Relaxed crystal structures

Ce2Sc2Si2N (I4/mmm), relaxed in PBE:
{"group": "I4/mmm", "cell": {"a": 4.323, "c": 15.571}, "sites": [["N", "2a", 0, 0, 0], ["Sc", "4c", 0, 0.5, 0], ["Ce", "4e", 0, 0, 0.1693], ["Si", "4e", 0, 0, 0.3732]]}

Ce2Ti2Ge2N (I4/mmm), relaxed in PBE:
{"group": "I4/mmm", "cell": {"a": 4.161, "c": 15.517}, "sites": [["N", "2a", 0, 0, 0], ["Ti", "4c", 0, 0.5, 0], ["Ce", "4e", 0, 0, 0.1672], ["Ge", "4e", 0, 0, 0.3791]]}

Ce2Ti2Sn2N (I4/mmm), relaxed in PBE:
{"group": "I4/mmm", "cell": {"a": 4.335, "c": 16.059}, "sites": [["N", "2a", 0, 0, 0], ["Ti", "4c", 0, 0.5, 0], ["Ce", "4e", 0, 0, 0.1628], ["Sn", "4e", 0, 0, 0.3755]]}
